Relaxed structures: Y(0001) on Ti2N(110) (anti-rutile structure)

The metal film is strained to fit the substrate, and the learned potential PET-MAD placed it. DFT then relaxed the substrate's upper half and the film's two nearest planes, with the rest of the film rigid.

The substrate's slab alone (36 N and 72 Ti atoms), relaxed in r2SCAN+rVV10:
108
Lattice="0 -6.0371 0 20.8947 -3.0186 0 0 0 31.3979" pbc="T T F"
Ti 3.482 -6.04 5.5
Ti 10.447 -6.04 5.5
Ti 17.412 -6.04 5.5
Ti 3.482 -3.021 5.5
Ti 10.447 -3.021 5.5
Ti 17.412 -3.021 5.5
N 6.964 -6.039 6.722
N 13.929 -6.039 6.722
N -0.001 -3.02 6.722
N 6.964 -3.021 6.722
N 13.929 -3.021 6.722
N -0.001 -0.002 6.722
Ti 12.552 -7.548 6.791
Ti 15.305 -7.548 6.793
N 17.411 -7.548 6.791
Ti 19.517 -7.548 6.791
Ti 1.375 -4.53 6.793
N 3.481 -4.53 6.791
Ti 5.587 -4.529 6.791
Ti 8.34 -4.53 6.793
N 10.446 -4.53 6.791
Ti 12.552 -4.529 6.791
Ti 15.305 -4.53 6.793
N 17.411 -4.53 6.791
Ti 19.517 -4.529 6.791
Ti 1.375 -1.511 6.793
N 3.481 -1.511 6.791
Ti 5.587 -1.511 6.791
Ti 8.34 -1.511 6.793
N 10.446 -1.511 6.791
Ti 3.482 -6.038 8.202
Ti 10.447 -6.038 8.202
Ti 17.412 -6.038 8.202
Ti 3.482 -3.02 8.202
Ti 10.447 -3.02 8.202
Ti 17.412 -3.02 8.202
Ti 6.964 -6.037 8.864
Ti 13.929 -6.037 8.864
Ti -0.001 -3.019 8.864
Ti 6.964 -3.019 8.864
Ti 13.929 -3.019 8.864
Ti -0.001 0 8.864
Ti 11.863 -7.546 10.272
N 13.93 -7.546 10.272
Ti 15.997 -7.546 10.272
Ti 18.828 -7.546 10.272
N 3.482 -6.037 10.272
N 10.447 -6.037 10.272
N 17.412 -6.037 10.272
N 0 -4.528 10.272
Ti 2.067 -4.528 10.272
Ti 4.898 -4.528 10.272
N 6.965 -4.528 10.272
Ti 9.032 -4.528 10.272
Ti 11.863 -4.528 10.272
N 13.93 -4.528 10.272
Ti 15.997 -4.528 10.272
Ti 18.828 -4.528 10.272
N 3.482 -3.019 10.272
N 10.447 -3.019 10.272
N 17.412 -3.019 10.272
N 0 -1.509 10.272
Ti 2.067 -1.509 10.272
Ti 4.898 -1.509 10.272
N 6.965 -1.509 10.272
Ti 9.032 -1.509 10.272
Ti 6.965 -6.037 11.679
Ti 13.93 -6.037 11.679
Ti 0 -3.019 11.679
Ti 6.965 -3.019 11.679
Ti 13.93 -3.019 11.679
Ti 0 0 11.679
Ti 3.482 -6.038 12.34
Ti 10.447 -6.038 12.34
Ti 17.412 -6.038 12.34
Ti 3.482 -3.02 12.34
Ti 10.447 -3.02 12.34
Ti 17.412 -3.02 12.34
N 17.412 -7.548 13.75
N 3.482 -4.53 13.75
N 10.447 -4.53 13.75
N 17.412 -4.53 13.75
N 3.482 -1.511 13.75
N 10.447 -1.511 13.75
Ti 12.553 -7.548 13.753
Ti 15.306 -7.548 13.752
Ti 19.518 -7.548 13.753
N 6.965 -6.039 13.821
N 13.93 -6.039 13.821
Ti 1.376 -4.53 13.752
Ti 5.588 -4.529 13.753
Ti 8.341 -4.53 13.752
Ti 12.553 -4.529 13.753
Ti 15.306 -4.53 13.752
Ti 19.518 -4.529 13.753
N 0 -3.02 13.821
N 6.965 -3.02 13.821
N 13.93 -3.02 13.821
Ti 1.376 -1.511 13.752
Ti 5.588 -1.511 13.753
Ti 8.341 -1.511 13.752
N 0 -0.002 13.821
Ti 3.482 -6.04 15.042
Ti 10.447 -6.04 15.042
Ti 17.412 -6.04 15.042
Ti 3.482 -3.021 15.042
Ti 10.447 -3.021 15.042
Ti 17.412 -3.021 15.042

The strained film alone (44 Y atoms), relaxed in r2SCAN+rVV10:
44
Lattice="0 -6.0371 0 20.8947 -3.0186 0 0 0 31.3979" pbc="T T F"
Y 12.087 -7.637 16.798
Y 15.886 -7.637 16.798
Y 19.685 -7.637 16.798
Y 2.59 -4.619 16.798
Y 6.389 -4.619 16.798
Y 10.188 -4.619 16.798
Y 13.987 -4.619 16.798
Y 17.786 -4.619 16.798
Y 0.69 -1.6 16.798
Y 4.489 -1.6 16.798
Y 8.288 -1.6 16.798
Y 17.79 -8.474 19.594
Y 0.694 -5.456 19.594
Y 4.493 -5.456 19.594
Y 8.292 -5.456 19.594
Y 12.091 -5.456 19.594
Y 15.89 -5.456 19.594
Y 19.689 -5.456 19.594
Y 2.594 -2.437 19.594
Y 6.393 -2.437 19.594
Y 10.192 -2.437 19.594
Y 13.991 -2.437 19.594
Y 12.095 -7.59 22.478
Y 15.893 -7.589 22.478
Y 19.692 -7.59 22.478
Y 2.597 -4.571 22.478
Y 6.396 -4.571 22.478
Y 10.195 -4.571 22.478
Y 13.994 -4.571 22.478
Y 17.793 -4.571 22.478
Y 0.697 -1.552 22.478
Y 4.496 -1.552 22.478
Y 8.295 -1.552 22.478
Y 17.793 -8.596 25.32
Y 0.697 -5.577 25.32
Y 4.496 -5.577 25.32
Y 8.296 -5.577 25.32
Y 12.095 -5.577 25.32
Y 15.893 -5.577 25.32
Y 19.693 -5.577 25.32
Y 2.597 -2.558 25.32
Y 6.396 -2.558 25.32
Y 10.195 -2.558 25.32
Y 13.994 -2.558 25.32
